Relaxed crystal structures

CdInAsS (P3m1), relaxed in r2SCAN+rVV10:
{"group": "P3m1", "cell": {"a": 4.231, "c": 6.882}, "sites": [["Cd", "1a", 0, 0, 0], ["S", "1b", "1/3", "2/3", 0.1253], ["In", "1b", "1/3", "2/3", 0.494], ["As", "1a", 0, 0, 0.6197]]}
